Relaxed structures from a DFT study of interstitial O near the interface of amorphous HfO2 on amorphous In3GaZn2O8

They can include metastable forms and reference structures, such as a clean host or a free molecule. Learned potentials proposed many of the starting structures, and made any amorphous part.

A periodic cell (Ga10Hf40In30O161Zn20, charge +2), relaxed in r2SCAN:
261
Lattice="11 0 0 0 11 0 0 0 26.6804" pbc="T T T"
O 7.908 0.953 0.003
O 4.335 5.74 0.332
In 1.717 9.252 0.264
O 5.069 0.012 0.523
Ga 0.838 4.086 0.747
O 3.464 8.258 0.731
O 10.504 5.394 0.912
In 9.635 1.831 0.96
Zn 5.044 1.883 1.077
O 0.385 7.794 1.139
O 7.003 5.312 1.431
Zn 6.909 7.401 1.44
O 7.42 9.63 1.485
O 8.848 7.337 1.606
In 9.629 9.383 1.795
O 0.577 2.615 1.917
O 0.705 10.219 1.911
In 1.881 0.959 1.991
O 1.935 5.048 1.997
In 4.846 9.502 1.958
In 3.656 6.503 2.118
Zn 7.206 0.434 2.184
In 8.881 5.249 2.345
O 3.568 2.165 2.418
Zn 5.917 4.117 2.436
Ga 0.729 6.456 2.411
O 9.215 0.396 2.476
O 6.417 2.273 2.515
O 9.136 3.189 2.785
O 5.386 7.609 2.765
O 3.136 10.418 2.943
Zn 3.026 3.799 3.3
O 2.112 7.337 3.302
O 4.606 5.014 3.474
O 5.808 10.72 3.507
O 10.505 5.904 3.669
In 1.543 9.251 3.704
Zn 4.264 0.866 3.819
O 10.266 9.091 3.895
Zn 7.73 2.407 3.974
In 0.004 3.392 3.979
O 0.704 1.28 4.25
O 7.892 5.608 4.259
In 9.957 0.134 4.509
In 5.783 6.564 4.658
In 9.244 7.376 4.664
O 1.871 3.919 4.816
O 7.283 8.078 4.903
O 8.02 0.693 4.964
In 6.651 9.947 5.292
O 3.533 1.367 5.481
O 7.088 3.082 5.721
O 9.823 3.647 5.661
O 3.865 6.905 5.675
O 1.869 9.309 5.755
Ga 8.131 4.635 5.861
In 1.568 1.193 6.209
In 2.654 5.254 6.211
O 4.758 9.723 6.307
O 6.306 5.47 6.378
O 10.688 0.066 6.516
O 9.925 7.923 6.544
Ga 3.375 8.472 6.505
Ga 4.285 0.423 6.888
Zn 5.536 3.586 6.878
Zn 0.327 9.183 6.949
In 7.679 1.407 6.994
O 7.46 10.343 7.194
O 5.592 1.59 7.419
O 3.86 4.211 7.517
O 8.832 5.3 7.464
O 1.057 5.529 7.465
In 10.62 3.978 7.673
O 2.76 0.324 7.892
O 0.911 2.269 7.943
Ga 9.173 7.046 7.932
O 9.139 2.309 8.117
Zn 6.383 6.066 8.177
O 2.873 8.084 8.245
In 10.413 0.593 8.576
O 7.568 7.551 8.744
O 6.355 4.075 8.811
O 0.533 9.754 8.835
Zn 1.491 6.734 8.958
In 7.064 9.676 9.082
O 10.445 7.017 9.273
Zn 5.45 1.316 9.425
Zn 2.214 1.913 9.355
In 2.667 9.782 9.484
In 4.342 4.461 9.592
O 4.986 10.388 9.565
O 7.321 1.191 9.694
In 8.052 3.371 9.742
O 9.103 10.047 9.72
O 10.103 4.237 9.8
O 5.303 6.432 9.815
O 4.029 2.427 9.947
O 2.645 5.661 10.209
Ga 10.551 8.813 10.246
O 10.563 1.167 10.575
O 2.349 0.44 10.705
O 1.346 8.02 10.687
Ga 9.848 5.913 10.772
In 7.051 7.07 10.987
In 3.797 7.182 11.106
O 6.668 9.1 11.13
In 8.603 0.558 11.226
O 8.054 5.261 11.154
O 1.723 2.928 11.288
O 9.214 7.674 11.323
Ga 5.16 10.12 11.508
In 10.653 3.046 11.585
O 3.566 9.149 11.579
O 8.552 2.676 11.74
Zn 0.911 0.446 11.952
In 3.672 2.014 12.046
O 4.128 4.205 11.961
In 2.058 4.816 12.107
O 10.873 9.728 12.091
O 5.476 0.859 12.241
O 10.897 5.226 12.184
O 5.463 6.786 12.52
In 1.368 8.333 12.769
Zn 8.095 4.201 12.877
O 8.088 10.655 12.989
In 9.195 8.78 13.107
O 10.801 1.492 13.186
Ga 5.047 5.122 13.226
O 2.627 6.606 13.16
O 2.447 0.82 13.41
O 5.24 9.808 13.678
O 6.44 4.066 13.755
O 10.743 7.474 13.868
O 1.266 3.917 13.976
Zn 5.897 7.995 14.014
Hf 6.45 0.305 14.131
O 7.761 7.713 14.074
O 4.215 2.729 14.274
Zn 3.39 10.313 14.31
O 9.207 4.564 14.405
Hf 10.983 5.566 14.396
Zn 9.815 0.68 14.736
Hf 1.237 2.025 14.705
O 2.229 8.752 14.665
O 5.013 1.753 14.979
O 4.383 5.414 14.956
O 8.119 0.31 15.386
Hf 3.137 7.015 15.356
O 0.503 10.947 15.4
O 10.443 2.433 15.609
Zn 8.283 6.708 15.571
Hf 5.749 3.902 15.704
O 4.885 8.04 15.674
O 1.492 5.913 15.84
O 3.124 10.665 16.239
O 5.89 10.892 16.199
O 2.395 2.251 16.323
O 7.418 2.733 16.255
O 6.9 5.422 16.343
O 9.979 5.935 16.256
Hf 9.191 3.836 16.421
Hf 1.349 9.727 16.694
Hf 4.277 1.106 17.01
O 7.606 7.938 17.037
Hf 5.793 8.981 17.204
Hf 7.751 0.887 17.291
O 4.663 3.282 17.269
O 2.493 7.846 17.294
O 10.781 8.292 17.363
O 0.092 4.082 17.572
Hf 0.629 6.425 17.658
O 9.458 10.687 17.667
Hf 1.954 3.301 17.946
O 9.211 2.099 18.184
O 8.561 4.642 18.184
Hf 7.036 6.042 18.312
Hf 9.018 8.805 18.332
O 5.954 1.28 18.387
O 5.281 7.468 18.427
O 4.446 10.025 18.477
O 7.204 10.024 18.522
O 1.282 10.687 18.474
O 3.34 1.907 18.747
O 2.148 5.174 18.715
Hf 10.453 0.565 19.236
O 0.856 2.137 19.155
O 5.878 4.858 19.262
Hf 9.993 3.682 19.427
Hf 3.563 8.188 19.376
Hf 5.224 3.024 19.454
O 10.643 5.871 19.478
O 8.309 7.187 19.477
O 1.452 7.726 19.73
O 9.988 9.483 19.992
Hf 2.471 0.682 20.146
Hf 5.899 10.738 20.062
O 6.794 2.503 20.535
Hf 1.492 5.786 20.639
O 3.592 6.607 20.637
O 9.773 1.949 20.685
O 8.661 4.522 20.706
O 2.683 9.712 20.741
O 4.498 1.044 20.767
O 5.047 9.071 20.881
O 0.595 0.19 21.017
O 0.43 4.003 21.036
O 4.247 3.706 21.132
Hf 9.263 6.355 21.13
Hf 0.669 9.072 21.203
O 7.33 10.686 21.402
O 2.261 1.938 21.75
O 0.074 6.985 21.87
Hf 7.488 3.51 22.035
Hf 0.263 2.155 22.092
O 8.018 7.622 22.095
Hf 4.37 5.507 22.201
O 6.384 5.217 22.377
O 2.237 5.642 22.526
Hf 3.887 9.138 22.597
Hf 4.135 2.165 22.66
Hf 8.193 9.535 22.678
O 1.945 8.565 22.825
O 10.205 9.403 22.806
O 4.172 0.035 23.127
O 8.825 5.341 23.075
O 6.184 2.373 23.276
O 8.909 2.599 23.287
O 4.787 7.375 23.264
O 4.025 4.071 23.62
O 0.582 0.68 23.731
O 0.433 3.26 23.818
Hf 7.241 6.589 23.802
Hf 1.344 6.867 23.832
O 7.252 8.649 24.27
O 8.601 10.915 24.28
O 3.215 1.851 24.571
Hf 9.724 4.204 24.551
Hf 7.513 1.706 24.695
Hf 10.502 10.249 24.703
O 6.126 0.188 24.928
O 10.919 5.91 24.901
O 3.734 9.198 24.864
O 5.749 5.798 25.003
O 2.797 6.304 25.051
O 0.575 8.499 25.248
Hf 4.118 0.121 25.265
Hf 1.171 1.898 25.27
O 8.045 3.505 25.504
O 8.395 6.269 25.492
Hf 3.861 4.31 25.595
Hf 4.475 7.381 25.599
Hf 7.275 9.879 26.068
O 10.839 0.566 26.213
O 10.599 3.123 26.203
O 9.28 9.143 26.226
O 2.168 3.513 26.287
Zn 6.766 4.7 26.303
O 5.303 3.152 26.356
Hf 10.024 7.109 26.354
O 2.382 0.311 26.513
O 6.035 8.291 26.573

A periodic cell (Ga10Hf40In30O161Zn20, charge -1, net moment 1 μB), relaxed in r2SCAN:
261
Lattice="11 0 0 0 11 0 0 0 26.6804" pbc="T T T"
O 4.356 5.732 0.319
In 1.729 9.246 0.258
O 5.065 0.011 0.508
Ga 0.845 4.079 0.742
O 3.479 8.256 0.717
O 10.516 5.391 0.906
In 9.626 1.831 0.952
Zn 5.076 1.876 1.084
O 0.407 7.783 1.123
O 7.013 5.293 1.421
Zn 6.911 7.379 1.406
O 7.416 9.655 1.472
O 8.857 7.338 1.57
In 9.613 9.387 1.791
O 0.594 2.609 1.914
In 4.871 9.506 1.948
O 0.703 10.213 1.892
In 1.888 0.951 1.986
O 1.948 5.052 1.973
In 3.661 6.501 2.095
Zn 7.224 0.413 2.284
In 8.896 5.261 2.334
O 3.578 2.158 2.418
Ga 0.74 6.454 2.404
O 9.236 0.403 2.483
O 6.441 2.272 2.502
Zn 5.943 4.115 2.467
O 9.152 3.193 2.746
O 5.39 7.607 2.739
O 3.134 10.406 2.922
Zn 3.036 3.799 3.296
O 2.124 7.344 3.282
O 4.606 5.022 3.452
O 5.788 10.707 3.537
O 10.517 5.92 3.664
In 1.535 9.251 3.696
Zn 4.244 0.849 3.834
O 10.266 9.085 3.877
Zn 7.772 2.431 3.967
In 0.004 3.367 3.986
O 7.901 5.626 4.212
O 0.701 1.258 4.258
In 9.946 0.117 4.529
In 5.77 6.604 4.635
In 9.25 7.371 4.678
O 1.859 3.961 4.781
O 7.298 8.116 4.841
O 8.01 0.698 4.955
In 6.648 9.955 5.327
O 3.5 1.345 5.484
O 9.778 3.609 5.624
O 7.042 3.105 5.656
O 3.833 6.92 5.658
O 1.857 9.318 5.744
Ga 8.086 4.658 5.835
In 1.543 1.14 6.238
In 2.607 5.272 6.227
O 6.33 5.551 6.315
O 4.749 9.712 6.322
O 10.664 0.033 6.524
O 9.935 7.958 6.539
Ga 3.356 8.474 6.518
Zn 5.506 3.613 6.83
Ga 4.262 0.417 6.905
In 7.611 1.453 6.984
Zn 0.356 9.175 6.998
O 7.448 10.373 7.213
O 5.551 1.588 7.43
O 8.88 5.354 7.366
O 3.845 4.247 7.484
O 1.032 5.499 7.512
In 10.557 3.963 7.676
O 2.731 0.273 7.883
O 0.848 2.249 7.916
Ga 9.186 7.068 7.927
O 9.066 2.327 8.104
Zn 6.355 6.153 8.107
O 2.804 8.089 8.237
In 10.304 0.58 8.57
O 6.417 4.152 8.643
O 7.58 7.579 8.713
O 0.495 9.761 8.875
Zn 1.503 6.678 9.019
In 7.021 9.667 9.099
O 10.441 7.025 9.28
Zn 2.107 1.98 9.378
Zn 5.376 1.311 9.458
In 4.425 4.471 9.521
In 2.643 9.786 9.52
O 4.972 10.363 9.603
O 7.252 1.224 9.718
O 5.264 6.606 9.706
O 9.042 10.039 9.722
In 7.938 3.385 9.799
O 10.009 4.25 9.788
O 3.95 2.455 9.906
O 2.73 5.57 10.307
Ga 10.509 8.797 10.254
O 10.42 1.188 10.526
O 2.293 0.442 10.722
O 1.379 7.976 10.706
Ga 9.812 5.917 10.775
In 6.97 7.044 10.984
In 3.761 7.189 11.105
O 1.604 2.954 11.166
O 8.028 5.283 11.179
O 6.676 9.091 11.187
In 8.512 0.568 11.252
O 5.575 4.256 11.325
O 9.164 7.67 11.307
In 10.581 3.031 11.579
O 3.548 9.15 11.617
Ga 5.163 10.096 11.586
O 8.489 2.692 11.772
Zn 0.76 0.378 11.867
In 3.532 1.838 11.948
O 10.815 9.669 12.054
O 5.431 0.853 12.245
In 2.019 4.74 12.164
O 10.869 5.252 12.179
O 5.354 6.747 12.544
O 3.76 3.755 12.755
In 1.336 8.333 12.798
Zn 8.068 4.213 12.902
Ga 5.112 4.947 13.097
In 9.107 8.783 13.084
O 8.095 10.709 13.066
O 10.775 1.49 13.155
O 2.515 6.567 13.239
O 2.515 0.889 13.561
O 5.216 9.826 13.698
O 6.497 4.077 13.906
O 10.683 7.525 13.886
O 1.114 3.899 14.001
Zn 5.842 7.988 14.003
O 7.707 7.681 14.069
Hf 6.338 0.418 14.235
Zn 3.376 10.321 14.342
O 9.206 4.606 14.43
Hf 10.973 5.606 14.394
Zn 9.733 0.68 14.654
Hf 1.134 1.999 14.695
O 2.226 8.744 14.704
O 4.4 5.34 14.964
O 5.191 1.929 15.117
Hf 3.162 6.925 15.314
O 8.043 0.441 15.42
O 0.433 10.905 15.393
Zn 8.283 6.702 15.567
O 10.38 2.376 15.686
O 4.875 7.988 15.695
Hf 5.771 3.937 15.782
O 1.5 5.899 15.86
O 2.432 2.35 16.222
O 5.826 10.754 16.194
O 10.004 5.963 16.277
O 3.099 10.71 16.297
O 7.46 2.821 16.432
Hf 9.243 3.855 16.428
O 6.944 5.46 16.412
Hf 1.357 9.716 16.653
Hf 4.321 1.198 16.843
O 7.643 7.949 17.052
Hf 5.81 8.932 17.209
Hf 7.777 0.94 17.336
O 2.514 7.809 17.335
O 4.582 3.425 17.367
O 10.803 8.288 17.386
O 0.143 4.1 17.591
Hf 0.648 6.415 17.668
O 9.473 10.688 17.67
Hf 2.035 3.31 17.904
O 8.636 4.649 18.228
O 5.925 1.279 18.318
O 9.237 2.075 18.277
Hf 9.04 8.814 18.333
Hf 7.08 6.018 18.361
O 5.307 7.381 18.441
O 4.484 9.89 18.548
O 7.221 10.031 18.537
O 1.288 10.656 18.478
O 3.349 1.857 18.679
O 2.185 5.175 18.737
O 0.894 2.134 19.127
Hf 10.488 0.558 19.23
Hf 3.566 8.13 19.311
Hf 5.22 2.993 19.435
Hf 10.059 3.671 19.431
O 5.98 4.805 19.353
O 10.68 5.857 19.517
O 8.353 7.191 19.497
O 1.458 7.706 19.75
O 10.005 9.481 20.009
Hf 2.502 0.647 20.084
Hf 5.914 10.704 20.051
O 6.816 2.43 20.503
Hf 1.525 5.768 20.645
O 4.517 1.04 20.732
O 9.83 1.932 20.72
O 8.724 4.492 20.744
O 3.616 6.595 20.657
O 2.729 9.679 20.726
O 0.645 0.17 21.012
O 5.131 9.064 20.955
O 4.267 3.69 21.131
O 0.492 3.984 21.052
Hf 9.298 6.341 21.139
Hf 0.702 9.064 21.192
O 7.364 10.692 21.39
O 2.301 1.912 21.713
O 0.097 6.97 21.9
Hf 7.486 3.471 21.984
Hf 0.323 2.135 22.078
O 8.033 7.613 22.092
Hf 4.399 5.494 22.196
O 6.414 5.199 22.375
O 2.266 5.63 22.541
Hf 4.145 2.146 22.641
Hf 3.914 9.128 22.576
Hf 8.209 9.529 22.659
O 1.962 8.558 22.824
O 10.222 9.396 22.803
O 4.185 0.029 23.114
O 8.86 5.369 23.093
O 6.186 2.356 23.256
O 8.892 2.608 23.28
O 4.798 7.357 23.28
O 4.042 4.055 23.615
O 0.611 0.664 23.73
O 0.436 3.241 23.817
Hf 7.264 6.586 23.798
Hf 1.353 6.863 23.822
O 7.271 8.649 24.262
O 8.616 10.918 24.256
Hf 9.73 4.198 24.538
O 3.215 1.84 24.555
Hf 7.523 1.706 24.678
Hf 10.508 10.245 24.691
O 6.134 0.185 24.917
O 10.934 5.901 24.905
O 3.748 9.196 24.859
O 5.766 5.783 24.994
O 2.804 6.298 25.058
O 0.584 8.498 25.241
Hf 4.127 0.118 25.253
Hf 1.177 1.889 25.271
O 8.056 3.506 25.501
O 8.403 6.276 25.496
Hf 3.87 4.305 25.585
Hf 4.491 7.374 25.579
Hf 7.284 9.891 26.072
O 10.842 0.566 26.204
O 10.608 3.121 26.202
O 9.291 9.149 26.217
O 5.304 3.133 26.337
O 2.179 3.504 26.281
Zn 6.763 4.681 26.302
Hf 10.035 7.11 26.35
O 2.386 0.308 26.503
O 7.931 0.959 26.639
O 6.043 8.288 26.555

A periodic cell (Ga10Hf40In30O161Zn20, charge -2), relaxed in r2SCAN:
261
Lattice="11 0 0 0 11 0 0 0 26.6804" pbc="T T T"
In 1.748 9.231 0.249
O 4.348 5.711 0.324
O 5.067 10.983 0.518
Ga 0.858 4.071 0.732
O 3.489 8.235 0.74
In 9.627 1.825 0.948
O 10.523 5.379 0.894
Zn 5.111 1.857 1.077
O 0.418 7.771 1.111
O 7.008 5.285 1.441
Zn 6.922 7.385 1.434
O 7.431 9.638 1.48
O 8.871 7.33 1.573
In 9.644 9.379 1.79
O 0.607 2.602 1.903
O 0.74 10.187 1.898
In 1.897 0.935 2.01
O 1.958 5.035 1.976
In 4.887 9.49 1.977
In 3.69 6.479 2.12
Zn 7.253 0.391 2.321
In 8.902 5.257 2.332
O 3.595 2.143 2.399
Ga 0.759 6.448 2.389
O 9.264 0.391 2.48
O 6.442 2.258 2.528
Zn 5.965 4.108 2.52
O 9.156 3.187 2.73
O 5.406 7.59 2.768
O 3.159 10.396 2.954
Zn 3.061 3.771 3.296
O 2.138 7.319 3.293
O 4.614 5.01 3.496
O 10.531 5.917 3.643
O 5.826 10.685 3.559
In 1.575 9.229 3.733
Zn 4.302 0.853 3.818
In 0.027 3.379 3.949
O 10.309 9.09 3.873
Zn 7.795 2.435 3.986
O 0.735 1.258 4.226
O 7.905 5.634 4.215
In 9.981 0.12 4.533
In 5.819 6.613 4.706
In 9.283 7.374 4.663
O 1.885 3.934 4.785
O 7.339 8.138 4.803
O 8.053 0.709 4.96
In 6.708 9.96 5.373
O 3.551 1.37 5.454
O 9.827 3.681 5.581
O 7.077 3.118 5.667
O 3.886 6.965 5.681
Ga 8.102 4.676 5.846
O 1.893 9.258 5.788
In 1.597 1.221 6.2
In 2.657 5.308 6.17
O 4.79 9.737 6.33
O 6.371 5.547 6.398
O 10.732 0.079 6.518
O 9.965 7.995 6.5
Ga 3.416 8.497 6.586
Ga 4.311 0.449 6.89
Zn 5.505 3.655 6.864
In 7.628 1.479 7.026
Zn 0.362 9.212 7.007
O 7.498 10.42 7.24
O 5.566 1.637 7.407
O 8.916 5.379 7.369
O 1.054 5.66 7.382
O 3.813 4.283 7.493
In 10.671 4.056 7.592
O 2.759 0.309 7.823
O 0.933 2.333 7.862
Ga 9.151 7.14 7.884
O 9.174 2.409 7.993
Zn 6.571 6.022 8.328
O 7.505 7.709 8.43
O 2.942 8.15 8.361
In 10.356 0.65 8.555
O 6.318 4.065 8.724
O 0.523 9.817 8.887
Zn 1.466 6.772 8.951
In 7.043 9.63 9.125
O 10.45 7.171 9.207
Zn 2.112 2.128 9.375
Zn 5.476 1.415 9.468
In 2.655 9.967 9.49
O 7.368 1.383 9.598
In 8.14 3.509 9.61
In 4.353 4.528 9.556
O 5.087 10.47 9.562
O 10.322 4.278 9.709
O 9.047 10.101 9.756
O 3.997 2.525 9.874
O 5.364 6.412 9.987
O 8.128 5.539 10.243
O 2.674 5.717 10.203
Ga 10.505 8.865 10.288
O 10.466 1.298 10.493
Ga 9.893 5.968 10.625
O 2.273 0.61 10.678
In 3.752 7.412 10.848
O 1.305 7.976 10.786
In 8.541 0.747 11.197
O 1.687 3.062 11.196
O 6.526 8.949 11.191
In 7.074 6.941 11.319
O 9.193 7.701 11.366
O 3.495 9.338 11.445
O 8.544 2.91 11.63
In 10.643 3.143 11.602
Ga 5.162 10.198 11.571
Zn 0.782 0.456 11.871
In 3.551 1.999 11.934
O 5.443 1.004 12.07
In 2.033 4.891 12.089
O 10.815 5.31 12.141
O 10.805 9.767 12.076
O 4.05 4.138 12.161
O 6.754 5.464 12.769
In 1.23 8.352 12.844
O 4.496 7.093 12.87
O 8.015 10.836 12.935
O 10.727 1.551 13.132
Zn 7.92 3.963 13.1
In 9.059 8.931 13.086
Ga 5.001 5.329 13.164
O 2.482 1.021 13.499
O 1.986 6.438 13.502
O 5.144 10.092 13.631
O 1.122 3.904 13.93
Zn 5.729 8.267 13.911
O 6.676 2.797 13.988
O 10.55 7.621 13.983
O 7.582 7.886 14.028
Hf 6.377 0.744 14.16
Zn 3.336 10.458 14.329
O 9.172 4.687 14.413
Hf 0.021 5.681 14.383
Zn 9.723 0.735 14.643
Hf 1.102 2.06 14.693
O 2.248 8.769 14.664
O 4.438 5.184 14.944
O 4.828 1.808 15.164
Zn 8.205 6.642 15.331
Hf 3.132 6.94 15.257
O 8.048 0.401 15.369
O 0.424 10.934 15.362
O 10.315 2.431 15.652
Hf 5.775 3.683 15.663
O 4.849 7.992 15.658
O 1.538 5.837 15.935
O 7.027 5.279 16.24
O 2.325 2.367 16.277
O 10.007 5.964 16.278
O 3.056 10.684 16.298
O 5.894 10.817 16.265
Hf 9.167 3.901 16.397
O 7.433 2.715 16.54
Hf 1.309 9.718 16.638
Hf 4.306 1.097 16.956
O 7.607 7.862 16.986
Hf 5.802 8.925 17.151
Hf 7.747 0.842 17.315
O 4.748 3.278 17.327
O 2.495 7.821 17.294
O 10.792 8.273 17.374
O 0.047 4.05 17.625
Hf 0.618 6.404 17.662
O 9.457 10.616 17.653
Hf 1.914 3.274 17.95
O 8.574 4.599 18.237
Hf 7.046 5.971 18.219
Hf 9 8.737 18.294
O 5.943 1.203 18.435
O 9.196 1.971 18.351
O 5.27 7.376 18.379
O 4.453 9.899 18.51
O 7.209 9.928 18.548
O 1.255 10.633 18.474
O 3.324 1.904 18.732
O 2.144 5.139 18.742
O 0.836 2.069 19.169
Hf 10.431 0.491 19.253
O 5.925 4.829 19.279
Hf 3.549 8.113 19.273
Hf 5.242 2.99 19.424
Hf 9.981 3.6 19.44
O 8.281 7.119 19.443
O 10.637 5.843 19.513
O 1.434 7.677 19.723
O 9.966 9.403 19.999
Hf 5.896 10.662 20.039
Hf 2.474 0.626 20.089
O 6.803 2.489 20.552
Hf 1.483 5.743 20.634
O 3.584 6.578 20.636
O 2.703 9.65 20.711
O 4.5 0.99 20.753
O 9.793 1.881 20.771
O 8.705 4.47 20.763
O 5.09 9.012 20.921
O 0.62 0.123 21.022
O 0.465 3.948 21.034
O 4.258 3.671 21.123
Hf 9.255 6.331 21.092
Hf 0.679 9.023 21.176
O 7.338 10.674 21.39
O 2.287 1.879 21.719
O 0.061 6.95 21.889
Hf 7.474 3.492 22.043
Hf 0.308 2.112 22.079
O 8.017 7.606 22.084
Hf 4.369 5.475 22.168
O 6.382 5.209 22.373
O 2.24 5.609 22.529
Hf 4.144 2.119 22.626
Hf 3.895 9.099 22.555
Hf 8.198 9.52 22.66
O 1.945 8.531 22.812
O 10.207 9.383 22.807
O 8.816 5.336 23.102
O 4.184 10.99 23.121
O 6.171 2.35 23.289
O 8.878 2.592 23.322
O 4.778 7.344 23.281
O 4.024 4.042 23.603
O 0.608 0.646 23.736
O 0.426 3.224 23.814
Hf 7.245 6.581 23.797
Hf 1.345 6.842 23.815
O 7.26 8.64 24.262
O 8.604 10.907 24.267
O 3.215 1.816 24.546
Hf 9.722 4.18 24.546
Hf 7.509 1.699 24.708
Hf 10.499 10.23 24.691
O 6.128 0.167 24.93
O 10.92 5.889 24.894
O 3.714 9.174 24.882
O 5.756 5.767 25
O 2.795 6.283 25.055
O 0.579 8.484 25.238
Hf 4.121 0.095 25.254
Hf 1.179 1.871 25.271
O 8.061 3.497 25.539
O 8.391 6.279 25.5
Hf 3.884 4.285 25.573
Hf 4.479 7.359 25.593
Hf 7.279 9.875 26.083
O 10.838 0.551 26.206
O 10.617 3.107 26.201
O 9.289 9.138 26.221
O 5.318 3.105 26.318
O 2.186 3.495 26.266
Zn 6.763 4.684 26.318
Hf 10.033 7.1 26.345
O 2.387 0.302 26.506
O 6.046 8.265 26.56
O 7.922 0.945 26.659
